Relaxed crystal structures

CdSnP14 (Pnma), relaxed in r2SCAN:
{"group": "Pnma", "cell": {"a": 13.253, "b": 9.841, "c": 11.064}, "sites": [["Cd", "4c", 0.179, 0.25, -0.0044], ["Sn", "4c", 0.3315, 0.25, 0.6005], ["P", "4c", 0.0267, 0.25, 0.837], ["P", "4c", 0.0906, 0.25, 0.3928], ["P", "4c", 0.3281, 0.25, 0.8442], ["P", "4c", 0.4518, 0.25, 0.2234], ["P", "8d", 0.0243, 0.5759, 0.8471], ["P", "8d", 0.0595, 0.0821, 0.7114], ["P", "8d", 0.0808, 0.5783, 0.4103], ["P", "8d", 0.1387, 0.0457, 0.1354], ["P", "8d", 0.1799, 0.0762, 0.3248]]}

K8SnSb4 (Fd-3m), relaxed in r2SCAN:
{"group": "Fd-3m", "origin": 2, "cell": {"a": 16.35}, "sites": [["Sn", "8a", 0.125, 0.125, 0.125], ["Sb", "32e", 0.228, 0.228, 0.228], ["K", "16c", 0, 0, 0], ["K", "48f", 0.3975, 0.125, 0.125]]}

Cs8SnSb4 (Fd-3m), relaxed in r2SCAN:
{"group": "Fd-3m", "origin": 2, "cell": {"a": 17.685}, "sites": [["Sn", "8a", 0.125, 0.125, 0.125], ["Sb", "32e", 0.2218, 0.2218, 0.2218], ["Cs", "16c", 0, 0, 0], ["Cs", "48f", 0.3966, 0.125, 0.125]]}

Cs4Pb3Sn (P-43n), relaxed in r2SCAN:
{"group": "P-43n", "cell": {"a": 14.836}, "sites": [["Cs", "8e", 0.335, 0.335, 0.335], ["Cs", "24i", 0.3343, 0.1398, 0.0661], ["Sn", "8e", 0.0703, 0.0703, 0.0703], ["Pb", "24i", 0.0675, 0.3225, 0.4194]]}

Cs4Pb3Sn (P-43n), relaxed in r2SCANh:
{"group": "P-43n", "cell": {"a": 14.809}, "sites": [["Cs", "8e", 0.3348, 0.3348, 0.3348], ["Cs", "24i", 0.3345, 0.1393, 0.0654], ["Sn", "8e", 0.0702, 0.0702, 0.0702], ["Pb", "24i", 0.0676, 0.3221, 0.4195]]}

Cs2PbSnBi2 (P212121), relaxed in r2SCAN:
{"group": "P2_12_12_1", "cell": {"a": 10.557, "b": 8.243, "c": 13.357}, "sites": [["Cs", "4a", 0.0299, 0.2452, 0.9318], ["Cs", "4a", 0.8256, 0.2515, 0.3265], ["Bi", "4a", 0.4167, 0.2509, 0.3697], ["Bi", "4a", 0.1967, 0.2525, 0.2184], ["Pb", "4a", 0.1689, 0.0704, 0.416], ["Sn", "4a", 0.1773, 0.4335, 0.4103]]}

Cs2PbSnBi2 (Pnma), relaxed in r2SCAN:
{"group": "Pnma", "cell": {"a": 11.369, "b": 7.709, "c": 13.769}, "sites": [["Cs", "4c", 0.0108, 0.25, 0.7075], ["Cs", "4c", 0.872, 0.25, 0.1027], ["Pb", "4c", 0.4309, 0.25, 0.0817], ["Sn", "4c", 0.2126, 0.25, 0.9587], ["Bi", "8d", 0.2076, 0.0554, 0.1456]]}

CsRbPbSnBi2 (P212121), relaxed in r2SCAN:
{"group": "P2_12_12_1", "cell": {"a": 10.37, "b": 8.062, "c": 13.218}, "sites": [["Rb", "4a", 0.0252, 0.2443, 0.9322], ["Cs", "4a", 0.8288, 0.2531, 0.3261], ["Bi", "4a", 0.4273, 0.251, 0.3678], ["Bi", "4a", 0.2002, 0.2545, 0.2171], ["Pb", "4a", 0.1756, 0.0667, 0.4169], ["Sn", "4a", 0.1847, 0.4381, 0.4122]]}

KSnSb (P63mc), relaxed in r2SCAN:
{"group": "P6_3mc", "cell": {"a": 4.409, "c": 13.112}, "sites": [["Sn", "2a", 0, 0, 0], ["Sb", "2b", "1/3", "2/3", 0.1083], ["K", "2b", "1/3", "2/3", 0.7981]]}

CsSnBi (C2221), relaxed in r2SCAN:
{"group": "C222_1", "cell": {"a": 10.258, "b": 10.094, "c": 10.112}, "sites": [["Cs", "4a", 0.7529, 0, 0], ["Cs", "4b", 0, 0.2504, 0.25], ["Bi", "8c", 0.3578, 0.1086, 0.106], ["Sn", "8c", 0.149, 0.1027, 0.8953]]}
